Relaxed point defects in Hg6Ga2Se9 (P-4n2)

Each is one defect in a periodic cell, named by the atoms that it adds and removes. Nearby atoms may have rearranged, and its site needn't be the most stable one. Unless it was free, the lattice is the bulk crystal's, which may come from another functional.

Hg in place of one Se atom (Ga8Hg25Se35, charge +2), relaxed in r2SCAN:
68
Lattice="0 0 12.1404 12.56 0 0 0 12.56 0" pbc="T T T"
Se 12.305 4.4 0.101
Se 0.254 8.15 0.09
Se 8.373 4.081 0.16
Se 4.187 8.472 0.156
Ga 10.385 4.109 1.521
Hg 1.997 4.439 1.544
Hg 10.55 8.113 1.515
Ga 2.17 8.448 1.515
Hg 2.594 0.2 1.67
Hg 6.055 4.033 1.673
Hg 6.499 8.534 1.673
Hg 9.951 12.36 1.691
Se 10.337 2.105 2.933
Se 2.227 10.453 2.918
Se 5.973 1.83 3.035
Se 10.716 5.958 3.027
Se 6.288 6.281 3.031
Se 1.845 6.608 3.036
Se 6.589 10.729 3.043
Se 2.092 2.246 3.215
Se 10.457 10.297 3.216
Hg 8.526 6.048 4.421
Hg 4.046 6.512 4.411
Hg 8.103 1.887 4.611
Ga 4.146 2.162 4.568
Ga 8.414 10.391 4.581
Hg 4.45 10.671 4.612
Hg 12.345 2.25 4.742
Hg 0.221 10.301 4.715
Se 4.071 4.196 5.906
Se 8.49 8.358 5.923
Se 12.248 4.467 6.042
Se 0.311 8.098 6.049
Se 4.457 0.316 6.081
Se 8.106 12.245 6.089
Se 0.012 12.55 6.064
Se 8.36 4.064 6.217
Se 4.196 8.493 6.216
Hg 2.258 0.22 7.419
Hg 10.319 12.335 7.398
Hg 1.896 4.467 7.519
Hg 10.671 8.105 7.526
Ga 10.395 4.147 7.551
Ga 2.161 8.419 7.556
Hg 6.047 4.041 7.719
Hg 6.504 8.521 7.725
Se 10.308 2.096 8.908
Se 2.25 10.465 8.92
Se 5.957 1.845 9.104
Se 10.726 5.966 9.093
Se 6.285 6.277 9.103
Se 1.837 6.595 9.097
Se 6.597 10.721 9.101
Se 2.112 2.238 9.204
Se 10.45 10.333 9.205
Hg 12.359 2.61 10.446
Hg 8.534 6.052 10.468
Hg 4.035 6.5 10.465
Hg 0.19 9.963 10.457
Hg 8.121 2.007 10.603
Ga 4.112 2.183 10.618
Ga 8.445 10.392 10.614
Hg 4.439 10.56 10.614
Se 4.408 0.262 12.041
Se 4.081 4.191 11.983
Se 8.464 8.374 11.97
Se 8.16 12.309 12.037
Hg 12.546 0.01 12.134

Hg in place of one Se atom (Ga8Hg25Se35, charge -2), loosely relaxed in r2SCAN:
68
Lattice="0 0 12.1404 12.56 0 0 0 12.56 0" pbc="T T T"
Se 12.197 4.312 0.017
Se 4.137 8.344 0.003
Se 8.187 12.24 0.025
Se 8.303 4.021 0.172
Se 0.361 12.36 0.274
Ga 1.912 8.299 1.106
Hg 10.476 12.125 1.217
Ga 10.333 4.095 1.539
Hg 5.922 4.091 1.565
Hg 10.692 8.24 1.558
Hg 6.39 8.658 1.626
Hg 1.708 4.33 1.704
Hg 2.116 10.574 2.114
Hg 4.014 0.05 2.169
Se 10.373 2.019 2.81
Se 1.781 6.678 2.897
Se 10.625 5.963 3.002
Se 6.223 6.309 2.996
Se 5.87 2.03 3.214
Se 2.09 2.19 3.217
Se 10.58 10.316 3.245
Se 6.412 10.585 3.286
Hg 3.975 6.781 4.327
Hg 8.445 6.055 4.439
Hg 8.296 1.758 4.461
Ga 8.456 10.34 4.459
Hg 3.487 11.22 4.589
Hg 12.354 2.188 4.709
Ga 3.976 2.388 4.733
Hg 0.806 10.238 4.671
Se 8.523 8.356 5.918
Se 3.98 4.466 5.956
Se 8.08 12.203 5.997
Se 12.2 4.407 6.077
Se 0.231 8.065 6.117
Se 12.394 12.49 6.078
Se 8.41 3.974 6.162
Se 4.063 8.719 6.154
Se 4.346 0.567 6.273
Hg 2.007 0.35 7.45
Hg 6.387 8.629 7.517
Hg 10.172 12.483 7.51
Hg 6.082 4.136 7.597
Ga 10.38 4.088 7.62
Hg 1.784 4.427 7.612
Hg 10.653 8.185 7.64
Ga 2.096 8.39 7.581
Se 2.068 10.459 8.9
Se 6.01 1.979 9.013
Se 6.406 6.359 8.984
Se 10.392 2.107 9.081
Se 10.659 5.951 9.108
Se 1.886 6.579 9.144
Se 6.518 10.703 9.097
Se 10.367 10.378 9.24
Se 2.01 2.281 9.3
Hg 4.189 6.35 10.345
Ga 4.122 2.199 10.508
Hg 4.225 10.484 10.5
Hg 8.121 1.847 10.6
Hg 8.522 6.067 10.592
Ga 8.349 10.387 10.611
Hg 0.092 10.306 10.78
Hg 12.412 1.961 11.053
Se 4.608 0.253 11.757
Se 0.008 7.885 11.831
Se 3.936 4.141 11.964
Se 8.42 8.394 12.023

Hg in place of one Se atom (Ga8Hg25Se35, charge -1, atomic moments summing to 0.6 μB), loosely relaxed in r2SCAN:
68
Lattice="0 0 12.1404 12.56 0 0 0 12.56 0" pbc="T T T"
Se 8.345 4.062 0.15
Se 3.999 8.434 0.147
Se 0.432 12.414 0.27
Hg 10.536 12.304 1.081
Ga 1.777 8.195 1.309
Hg 1.872 4.262 1.429
Ga 10.38 4.103 1.51
Hg 10.572 8.133 1.462
Hg 6.01 4.06 1.61
Hg 6.325 8.568 1.643
Hg 3.314 0.141 2.109
Hg 2.026 10.257 2.735
Se 10.331 2.03 2.798
Se 1.738 6.423 2.946
Se 10.646 5.959 3.006
Se 6.221 6.296 3.032
Se 5.902 1.954 3.145
Se 10.45 10.332 3.082
Se 6.545 10.707 3.082
Se 2.131 2.293 3.284
Hg 3.927 6.727 4.321
Hg 8.467 6.033 4.442
Hg 4.144 11.196 4.395
Hg 8.212 1.835 4.492
Ga 8.443 10.375 4.485
Hg 12.268 2.262 4.618
Ga 4.103 2.386 4.724
Hg 0.002 10.308 4.797
Se 8.502 8.375 5.899
Se 4.061 4.443 5.972
Se 4.079 8.776 6.043
Se 8.147 12.224 6.01
Se 12.526 0.045 6.087
Se 12.243 4.408 6.089
Se 0.271 8.059 6.056
Se 4.498 0.547 6.236
Se 8.401 3.994 6.213
Hg 2.227 0.242 7.454
Ga 2.143 8.477 7.522
Hg 6.373 8.641 7.529
Hg 10.257 12.408 7.513
Ga 10.411 4.073 7.611
Hg 1.867 4.406 7.603
Hg 10.651 8.13 7.612
Hg 6.083 4.113 7.718
Se 2.087 10.472 8.924
Se 10.389 2.076 9.047
Se 6.33 6.393 9.017
Se 1.891 6.633 9.047
Se 6.005 1.91 9.075
Se 10.692 5.936 9.108
Se 6.495 10.725 9.108
Se 10.415 10.333 9.243
Se 2.06 2.247 9.259
Hg 4.113 6.533 10.412
Hg 8.509 6.094 10.52
Hg 8.133 1.885 10.632
Ga 4.116 2.165 10.563
Ga 8.367 10.396 10.583
Hg 4.253 10.523 10.564
Hg 12.416 1.953 10.922
Hg 0.122 10.313 10.866
Se 4.512 0.255 11.946
Se 4.051 4.182 11.928
Se 0.016 7.884 11.853
Se 8.352 8.394 11.988
Se 12.219 4.286 12.103
Se 8.203 12.245 12.137

Hg in place of one Ga atom (Ga7Hg25Se36, charge -1), loosely relaxed in r2SCAN:
68
Lattice="0 0 12.1404 12.56 0 0 0 12.56 0" pbc="T T T"
Se 12.268 4.385 0.02
Se 0.052 12.533 0.016
Se 4.226 8.528 0.053
Se 8.358 4.096 0.179
Hg 10.347 12.265 1.369
Hg 2.307 0.135 1.482
Ga 10.403 4.126 1.517
Hg 1.931 8.209 1.505
Hg 10.645 8.179 1.454
Hg 1.893 4.378 1.572
Hg 6.418 8.582 1.559
Hg 5.988 4.074 1.668
Se 10.384 2.078 2.854
Se 5.984 1.866 3.042
Se 10.647 5.996 3.004
Se 6.259 6.332 3.025
Se 2.252 10.493 2.971
Se 6.588 10.707 3.053
Se 2.135 2.173 3.217
Se 10.495 10.307 3.191
Se 1.674 6.305 3.316
Hg 8.484 6.076 4.448
Hg 3.994 6.515 4.365
Hg 8.217 1.876 4.481
Ga 8.452 10.393 4.53
Ga 4.151 2.133 4.589
Hg 4.392 10.712 4.571
Hg 12.376 2.288 4.663
Hg 0.3 10.431 4.73
Se 4.096 4.17 5.922
Se 8.507 8.388 5.929
Se 8.149 12.271 6.012
Se 12.527 0.076 6.129
Se 4.475 0.308 6.119
Se 12.269 4.464 6.074
Se 0.289 8.2 6.098
Se 8.41 4.032 6.195
Se 4.185 8.495 6.209
Hg 2.256 0.204 7.466
Hg 10.264 12.369 7.504
Ga 10.42 4.142 7.582
Hg 1.918 4.412 7.56
Hg 10.677 8.212 7.619
Ga 2.164 8.445 7.588
Hg 6.091 3.975 7.667
Hg 6.475 8.533 7.716
Se 10.332 2.129 8.975
Se 6.36 6.239 9.038
Se 2.218 10.465 8.961
Se 6.58 10.766 9.04
Se 10.728 5.991 9.084
Se 1.919 6.577 9.087
Se 5.992 1.865 9.165
Se 2.104 2.239 9.243
Se 10.449 10.383 9.257
Hg 4.155 6.571 10.442
Hg 8.565 6.09 10.521
Ga 4.11 2.179 10.638
Ga 8.403 10.442 10.576
Hg 4.438 10.675 10.606
Hg 8.173 1.937 10.679
Hg 12.363 2.203 10.75
Hg 0.246 10.273 10.815
Se 0.014 7.947 11.851
Se 8.441 8.421 11.944
Se 4.028 4.218 11.982
Se 4.418 0.314 12.113
Se 8.145 12.271 12.129

Ga in place of one Se atom (Ga9Hg24Se35, charge +1), loosely relaxed in r2SCAN:
68
Lattice="0 0 12.1404 12.56 0 0 0 12.56 0" pbc="T T T"
Se 0.458 7.763 0.013
Se 4.19 8.484 0.138
Se 8.382 4.173 0.171
Hg 10.716 7.93 1.387
Ga 10.458 4.079 1.451
Hg 1.905 4.389 1.488
Ga 2.226 8.246 1.57
Hg 6.488 8.608 1.567
Hg 2.79 0.137 1.658
Hg 6.011 4.05 1.668
Hg 9.887 12.316 1.961
Se 2.129 10.38 2.836
Se 5.943 1.855 3.032
Se 10.325 2.129 2.954
Se 10.755 5.89 3.025
Se 6.283 6.343 2.954
Se 6.566 10.738 3.033
Se 1.94 6.459 3.135
Se 2.082 2.164 3.16
Se 10.397 10.152 3.229
Hg 8.513 6.162 4.32
Hg 4.146 6.472 4.514
Hg 4.313 10.648 4.516
Hg 8.073 1.999 4.615
Ga 4.099 2.154 4.564
Ga 8.359 10.383 4.607
Hg 12.383 2.256 4.783
Hg 0.145 10.435 4.764
Se 3.982 4.15 5.937
Se 4.39 0.268 6.028
Se 12.296 4.547 5.974
Se 0.379 8.145 5.968
Se 8.514 8.388 5.976
Se 8.009 12.296 6.022
Se 8.313 4.206 6.139
Se 0.031 0.055 6.155
Se 4.208 8.53 6.225
Hg 10.193 0.052 7.315
Ga 10.383 4.283 7.428
Hg 10.82 8.185 7.506
Hg 2.363 0.064 7.637
Ga 2.162 8.488 7.574
Hg 5.998 4.03 7.651
Hg 1.779 4.346 7.685
Hg 6.5 8.53 7.747
Se 10.378 2.317 8.784
Se 10.729 6.055 9.045
Se 1.919 10.4 9.045
Se 5.991 1.841 9.075
Se 6.28 6.256 9.087
Se 1.865 6.604 9.057
Se 10.472 10.536 9.096
Se 6.507 10.718 9.155
Se 2.07 2.191 9.279
Hg 8.199 2.433 10.313
Hg 8.545 6.152 10.44
Hg 4.141 10.555 10.433
Hg 4.034 6.5 10.467
Ga 8.46 10.382 10.476
Ga 4.116 2.174 10.577
Hg 12.324 1.85 10.979
Ga 11.283 12.164 10.978
Se 8.88 12.477 11.697
Se 4.51 0.21 11.947
Hg 12.473 10.262 11.929
Se 4.073 4.175 11.962
Se 8.552 8.454 11.96
Se 12.314 4.218 12.08

Ga in place of one Se atom (Ga9Hg24Se35, charge +3), loosely relaxed in r2SCAN:
68
Lattice="0 0 12.1404 12.56 0 0 0 12.56 0" pbc="T T T"
Se 4.13 8.493 0.145
Se 8.37 4.186 0.211
Se 0.205 8.043 0.203
Ga 10.451 4.09 1.484
Hg 1.919 4.486 1.471
Hg 10.415 8.148 1.527
Ga 2.156 8.436 1.575
Hg 2.829 0.289 1.691
Hg 5.998 4.011 1.693
Hg 6.334 8.57 1.743
Hg 9.852 12.379 1.971
Se 2.188 10.516 2.866
Se 10.241 2.164 3.004
Se 10.771 5.962 2.975
Se 6.317 6.267 3.016
Se 5.938 1.841 3.089
Se 1.882 6.565 3.063
Se 6.593 10.768 3.056
Se 2.086 2.262 3.198
Se 10.435 10.264 3.303
Hg 8.577 6.01 4.357
Hg 4.098 6.461 4.413
Ga 4.096 2.182 4.609
Ga 8.375 10.351 4.63
Hg 4.355 10.706 4.559
Hg 8.005 1.934 4.738
Hg 12.347 2.211 4.698
Hg 0.278 10.435 4.78
Se 0.441 8.109 5.903
Se 3.96 4.2 5.954
Se 12.233 4.459 6.009
Se 8.474 8.313 5.953
Se 4.379 0.309 6.096
Se 7.982 12.207 6.117
Se 0.007 0.046 6.171
Se 8.337 4.131 6.243
Se 4.289 8.497 6.155
Hg 10.772 7.827 7.209
Hg 10.193 0.062 7.296
Hg 2.259 0.551 7.524
Ga 10.408 4.137 7.538
Ga 2.261 8.417 7.465
Hg 1.758 4.444 7.625
Hg 5.962 4.076 7.67
Hg 6.495 8.496 7.792
Se 2.292 10.504 8.783
Se 5.936 1.84 9.042
Se 10.303 2.174 8.969
Se 10.772 5.986 9.074
Se 6.283 6.25 9.134
Se 1.863 6.667 9.067
Se 6.631 10.725 9.117
Se 10.597 10.419 9.29
Se 2.001 2.323 9.4
Hg 8.013 2.478 10.414
Hg 8.578 6.111 10.434
Hg 0.653 9.554 10.448
Hg 4.028 6.476 10.49
Ga 4.118 2.191 10.595
Ga 8.467 10.27 10.569
Hg 4.404 10.56 10.568
Ga 10.947 12.357 10.71
Hg 12.454 1.717 11.201
Se 8.729 12.429 11.751
Se 4.543 0.261 11.987
Se 4.089 4.186 11.986
Se 8.364 8.364 12.012
Se 12.317 4.132 12.112

Ga in place of one Se atom (Ga9Hg24Se35, charge +5), relaxed in r2SCAN:
68
Lattice="0 0 12.1404 12.56 0 0 0 12.56 0" pbc="T T T"
Se 12.483 4.459 0.019
Se 8.042 12.322 0.029
Se 4.502 0.322 0.074
Se 8.389 4.028 0.148
Se 4.157 8.585 0.11
Se 12.487 0.047 0.193
Hg 2.286 0.319 1.346
Ga 10.359 4.296 1.469
Hg 10.121 12.468 1.513
Hg 2.43 4.435 1.734
Hg 6.468 8.588 1.692
Hg 6.211 4.095 1.885
Hg 9.988 8.327 1.864
Ga 2.7 8.472 1.947
Se 10.399 2.265 2.842
Se 6.027 1.807 3.031
Se 10.755 6.117 2.977
Se 1.833 6.607 3.046
Se 2.241 10.542 2.952
Se 6.289 6.369 3.131
Se 6.515 10.774 3.066
Se 2.136 2.221 3.22
Se 10.428 10.485 3.288
Hg 8.202 1.928 4.535
Hg 8.586 6.039 4.485
Ga 4.189 2.103 4.56
Hg 4.056 6.481 4.6
Ga 8.351 10.529 4.606
Hg 12.357 2.275 4.653
Hg 0.267 10.269 4.747
Hg 4.42 10.703 4.679
Se 4.12 4.143 5.93
Se 8.39 8.433 5.888
Se 12.542 0.006 6.03
Se 4.497 0.319 6.149
Se 12.316 4.462 6.089
Se 0.201 8.036 6.082
Se 8.077 12.369 6.121
Se 8.413 4.076 6.244
Se 4.054 8.487 6.328
Hg 2.235 0.15 7.344
Hg 10.571 8.551 7.386
Hg 10.301 12.385 7.402
Hg 1.929 3.969 7.451
Ga 10.458 4.045 7.535
Ga 1.977 8.415 7.622
Hg 6.435 8.611 7.71
Hg 6.098 4.031 7.76
Se 10.387 2.117 8.988
Se 10.458 6.104 8.985
Se 6.232 6.333 9.041
Se 2.262 10.402 8.975
Se 6.004 1.822 9.069
Se 6.582 10.801 9.051
Se 1.966 6.382 9.165
Se 2.139 2.083 9.306
Se 10.416 10.41 9.282
Ga 12.46 5.773 10.177
Hg 0.203 11.007 10.36
Hg 8.165 1.849 10.555
Ga 4.198 2.101 10.621
Ga 8.37 10.516 10.64
Hg 4.492 10.85 10.609
Hg 12.386 2.138 10.721
Hg 8.266 6.024 10.653
Hg 4.257 6.406 10.777
Se 8.395 8.429 11.933
Se 4.261 4.11 12.035

Ga in place of one Se atom (Ga9Hg24Se35, charge -1), loosely relaxed in r2SCAN:
68
Lattice="0 0 12.1404 12.56 0 0 0 12.56 0" pbc="T T T"
Se 4.39 0.315 0.016
Se 8.398 4.069 0.143
Se 12.233 4.457 0.067
Ga 0.401 8.536 0.116
Se 4.396 8.516 0.156
Hg 2.154 0.133 1.37
Hg 11.073 7.657 1.449
Hg 10.412 12.132 1.369
Ga 2.357 8.441 1.499
Ga 10.379 4.033 1.581
Hg 6.065 4.087 1.59
Hg 1.896 4.423 1.564
Hg 6.72 8.586 1.605
Se 10.376 1.951 2.849
Se 5.957 1.914 3.016
Se 6.216 6.34 2.984
Se 1.918 6.608 3.034
Se 2.323 10.448 2.951
Se 2.094 2.203 3.149
Se 6.626 10.734 3.055
Se 10.614 5.749 3.217
Se 10.445 10.161 3.159
Hg 8.347 6.035 4.446
Hg 8.182 1.865 4.456
Ga 4.112 2.197 4.536
Hg 4.035 6.479 4.521
Hg 0.159 10.322 4.595
Ga 8.488 10.446 4.555
Hg 4.472 10.723 4.601
Hg 12.36 2.279 4.666
Se 8.454 8.377 5.89
Se 0.051 0.015 6.031
Se 3.98 4.176 5.974
Se 8.116 12.303 6.039
Se 4.478 0.379 6.063
Se 12.265 4.438 6.114
Se 0.334 8.159 6.076
Se 8.372 3.997 6.231
Se 4.204 8.519 6.236
Hg 10.332 0.048 7.357
Hg 2.297 0.23 7.452
Hg 10.651 8.128 7.485
Ga 10.387 4.14 7.607
Ga 2.169 8.519 7.588
Hg 6.046 3.953 7.658
Hg 1.782 4.439 7.755
Hg 6.517 8.512 7.758
Se 2.196 10.533 8.924
Se 10.389 2.158 9.029
Se 10.222 10.427 8.966
Se 10.684 6.012 9.083
Se 6.309 6.219 9.062
Se 6.478 10.737 9.078
Se 5.977 1.84 9.16
Se 1.872 6.699 9.179
Se 2.078 2.218 9.289
Hg 12.408 9.939 10.337
Hg 4.122 6.553 10.499
Hg 8.181 1.871 10.648
Ga 4.112 2.161 10.644
Hg 8.515 6.168 10.55
Ga 8.353 10.429 10.555
Hg 4.328 10.686 10.644
Hg 12.393 2.186 10.954
Se 8.619 8.452 11.941
Se 4.033 4.208 11.976
Se 0.014 12.365 12.007
Se 8.171 12.246 12.127

Ga in place of one Se atom (Ga9Hg24Se35, charge -3), relaxed in r2SCAN:
68
Lattice="0 0 12.1404 12.56 0 0 0 12.56 0" pbc="T T T"
Se 12.212 4.576 0.032
Se 0.345 7.944 0.02
Se 8.41 4.002 0.144
Se 4.153 8.545 0.144
Hg 10.406 12.259 1.026
Hg 2.176 0.402 1.109
Hg 6.057 3.991 1.555
Ga 10.409 4.197 1.577
Hg 1.779 4.317 1.589
Hg 10.814 8.269 1.607
Ga 2.141 8.371 1.558
Hg 6.498 8.564 1.563
Se 10.373 2.111 2.837
Se 2.173 10.453 2.822
Se 6.267 6.275 2.933
Se 5.997 1.883 3.076
Se 10.66 6.039 3.089
Se 1.884 6.536 3.082
Se 6.565 10.683 3.068
Se 10.421 10.393 3.207
Se 2.161 2.24 3.266
Hg 8.439 6.083 4.419
Hg 4.092 6.441 4.428
Hg 8.275 1.882 4.483
Hg 4.272 10.683 4.457
Ga 4.161 2.204 4.602
Hg 12.333 2.247 4.642
Hg 0.206 10.313 4.633
Ga 8.428 10.384 4.568
Se 8.492 8.366 5.939
Se 4.414 0.276 6.032
Se 4.074 4.202 5.993
Se 8.139 12.278 6.033
Se 12.557 0 6.072
Se 12.276 4.415 6.109
Se 0.278 8.138 6.091
Se 8.35 4.077 6.178
Se 4.211 8.476 6.154
Hg 2.249 0.219 7.495
Ga 2.197 8.397 7.531
Hg 10.304 12.341 7.499
Ga 10.36 4.148 7.552
Hg 6.096 4.124 7.738
Hg 1.855 4.24 7.694
Hg 10.681 8.27 7.653
Hg 6.479 8.471 7.69
Se 10.339 2.148 8.896
Se 2.227 10.391 8.878
Se 6.003 1.888 9.039
Se 10.679 5.995 9.062
Se 1.89 6.555 9.054
Se 6.522 10.67 9.055
Se 6.303 6.302 9.2
Se 2.082 2.147 9.333
Se 10.444 10.37 9.29
Hg 8.222 1.765 10.518
Ga 4.18 2.136 10.58
Hg 8.58 6.068 10.6
Hg 4.005 6.511 10.558
Ga 8.369 10.407 10.561
Hg 4.304 10.794 10.558
Hg 0.375 10.373 11.037
Hg 12.165 2.144 11.079
Se 4.011 4.156 11.982
Se 8.556 8.417 12
Se 4.604 0.347 12.118
Se 7.977 12.215 12.096
Ga 0.054 12.529 12.131

Ga in place of one Se atom (Ga9Hg24Se35, charge +2, atomic moments summing to 0.6 μB), loosely relaxed in r2SCAN:
68
Lattice="0 0 12.1404 12.56 0 0 0 12.56 0" pbc="T T T"
Se 0.391 8.015 -0.001
Se 8.361 4.221 0.212
Se 4.18 8.471 0.151
Hg 10.671 7.995 1.362
Ga 10.441 4.082 1.474
Hg 1.929 4.368 1.498
Ga 2.201 8.309 1.568
Hg 6.444 8.574 1.639
Hg 2.804 0.143 1.685
Hg 5.982 4.037 1.713
Hg 9.917 12.328 1.971
Se 2.149 10.402 2.874
Se 10.296 2.137 2.974
Se 10.76 5.934 2.993
Se 6.276 6.313 3.01
Se 6.571 10.741 3.036
Se 5.951 1.84 3.062
Se 1.88 6.484 3.082
Se 2.085 2.168 3.183
Se 10.403 10.166 3.244
Hg 8.538 6.103 4.335
Hg 4.08 6.493 4.478
Hg 4.337 10.644 4.544
Ga 4.102 2.149 4.587
Ga 8.359 10.374 4.609
Hg 8.058 1.967 4.672
Hg 12.36 2.244 4.76
Hg 0.153 10.417 4.772
Se 4.012 4.169 5.931
Se 12.278 4.512 5.997
Se 0.389 8.126 5.969
Se 8.467 8.359 5.969
Se 4.429 0.269 6.053
Se 8.015 12.259 6.067
Se 0.068 0.051 6.157
Se 8.346 4.175 6.187
Se 4.19 8.512 6.235
Hg 10.262 12.43 7.254
Hg 10.755 8.009 7.375
Ga 10.414 4.234 7.494
Hg 2.395 0.062 7.625
Hg 1.834 4.406 7.615
Ga 2.154 8.445 7.595
Hg 6.014 4.036 7.667
Hg 6.463 8.534 7.766
Se 10.232 2.21 8.801
Se 1.993 10.401 9.044
Se 5.966 1.836 9.084
Se 10.754 6.021 9.091
Se 6.271 6.258 9.1
Se 1.837 6.586 9.099
Se 10.493 10.423 9.14
Se 6.525 10.737 9.146
Se 2.089 2.204 9.247
Hg 8.542 6.171 10.428
Hg 8.064 2.465 10.455
Hg 4.028 6.491 10.477
Ga 8.452 10.347 10.487
Hg 4.214 10.539 10.485
Ga 4.106 2.161 10.611
Hg 12.332 2.001 10.718
Ga 11.194 12.26 10.782
Hg 0.285 10.522 11.556
Se 8.9 12.472 11.701
Se 4.523 0.209 11.977
Se 4.077 4.17 11.975
Se 8.487 8.442 11.982
Se 12.306 4.204 12.113

Ga in place of one Se atom (Ga9Hg24Se35, charge -2, atomic moments summing to 0.7 μB), relaxed in r2SCAN:
68
Lattice="0 0 12.1404 12.56 0 0 0 12.56 0" pbc="T T T"
Se 12.23 4.617 0.04
Se 0.315 7.933 0.043
Se 8.412 4.015 0.141
Se 4.151 8.535 0.143
Hg 10.347 12.241 0.987
Hg 2.226 0.375 1.057
Hg 6.07 4.005 1.571
Ga 10.409 4.193 1.571
Hg 1.81 4.331 1.598
Hg 10.761 8.252 1.631
Ga 2.141 8.372 1.559
Hg 6.495 8.553 1.577
Se 10.384 2.089 2.81
Se 2.167 10.47 2.803
Se 6.279 6.277 2.966
Se 6.005 1.875 3.065
Se 10.669 6.02 3.101
Se 1.883 6.545 3.093
Se 6.559 10.683 3.07
Se 2.136 2.19 3.207
Se 10.427 10.416 3.186
Hg 8.457 6.085 4.447
Hg 4.091 6.449 4.441
Hg 8.277 1.877 4.479
Hg 4.274 10.684 4.46
Ga 4.146 2.172 4.566
Hg 12.319 2.239 4.643
Hg 0.217 10.312 4.633
Ga 8.431 10.396 4.563
Se 8.505 8.383 5.945
Se 4.408 0.272 6.029
Se 4.055 4.176 5.957
Se 8.151 12.283 6.041
Se 12.281 4.408 6.097
Se 0.273 8.144 6.092
Se 0.001 12.555 6.07
Se 8.375 4.055 6.193
Se 4.181 8.495 6.17
Hg 2.249 0.227 7.496
Hg 10.314 12.34 7.503
Ga 10.388 4.134 7.571
Ga 2.172 8.41 7.558
Hg 6.085 4.111 7.709
Hg 1.86 4.266 7.678
Hg 10.687 8.279 7.66
Hg 6.466 8.479 7.677
Se 10.4 2.135 8.947
Se 2.175 10.411 8.922
Se 6.008 1.885 9.03
Se 6.535 10.678 9.043
Se 10.678 6.003 9.062
Se 1.882 6.556 9.068
Se 6.295 6.296 9.166
Se 2.083 2.162 9.331
Se 10.467 10.387 9.322
Hg 8.231 1.802 10.505
Hg 4.313 10.745 10.532
Ga 4.186 2.148 10.569
Hg 8.563 6.072 10.58
Hg 4.019 6.5 10.551
Ga 8.367 10.415 10.569
Hg 12.222 2.21 11.137
Hg 0.346 10.32 11.085
Se 4.025 4.154 11.988
Se 8.541 8.417 11.997
Se 4.606 0.323 12.087
Se 7.943 12.241 12.088
Ga 0.03 12.534 12.137

Ga in place of one Hg atom (Ga9Hg23Se36, charge +1), relaxed in r2SCAN:
68
Lattice="0 0 12.1404 12.56 0 0 0 12.56 0" pbc="T T T"
Se 4.407 0.304 0.024
Se 0.308 8.109 0.011
Se 8.166 12.228 0.035
Se 8.39 4.053 0.13
Se 4.122 8.523 0.227
Hg 2.231 0.245 1.448
Hg 10.383 12.367 1.375
Ga 10.403 4.116 1.514
Hg 1.889 4.431 1.475
Hg 10.677 8.072 1.484
Hg 6.045 4.025 1.587
Ga 2.08 8.436 1.595
Hg 6.489 8.518 1.655
Se 10.32 2.086 2.889
Se 5.981 1.856 3.024
Se 10.711 5.951 3.049
Se 6.28 6.257 3.008
Se 6.641 10.716 3.04
Se 1.816 6.558 3.069
Se 2.046 10.462 3.064
Se 2.112 2.262 3.184
Se 10.587 10.321 3.249
Hg 8.504 5.998 4.413
Hg 4.041 6.463 4.399
Ga 4.142 2.174 4.545
Hg 8.13 1.9 4.566
Hg 12.35 2.209 4.625
Ga 0.108 10.396 4.615
Ga 8.474 10.409 4.595
Hg 4.486 10.674 4.614
Se 4.094 4.184 5.932
Se 8.455 8.353 5.9
Se 0.262 8.408 5.973
Se 0.039 12.411 5.957
Se 4.448 0.325 6.054
Se 12.266 4.372 6.066
Se 8.158 12.265 6.076
Se 8.363 4.048 6.242
Se 4.211 8.489 6.185
Hg 2.291 0.169 7.482
Hg 10.597 8.159 7.532
Ga 2.171 8.514 7.512
Hg 10.336 12.313 7.48
Ga 10.409 4.109 7.575
Hg 1.904 4.39 7.561
Hg 6.06 4.038 7.777
Hg 6.5 8.508 7.76
Se 10.348 2.074 8.943
Se 10.726 5.997 9.048
Se 1.809 6.641 8.985
Se 2.255 10.464 8.97
Se 5.984 1.827 9.137
Se 6.589 10.705 9.139
Se 2.095 2.207 9.222
Se 6.253 6.287 9.165
Se 10.475 10.314 9.254
Hg 8.557 6.061 10.487
Hg 3.944 6.571 10.485
Ga 4.113 2.142 10.623
Ga 8.451 10.397 10.637
Hg 8.167 1.851 10.652
Hg 12.349 2.237 10.734
Hg 0.232 10.283 10.737
Hg 4.433 10.667 10.682
Se 4.038 4.205 11.948
Se 8.509 8.372 12.012
Se 12.246 4.419 12.134
Se 0.046 12.537 12.122
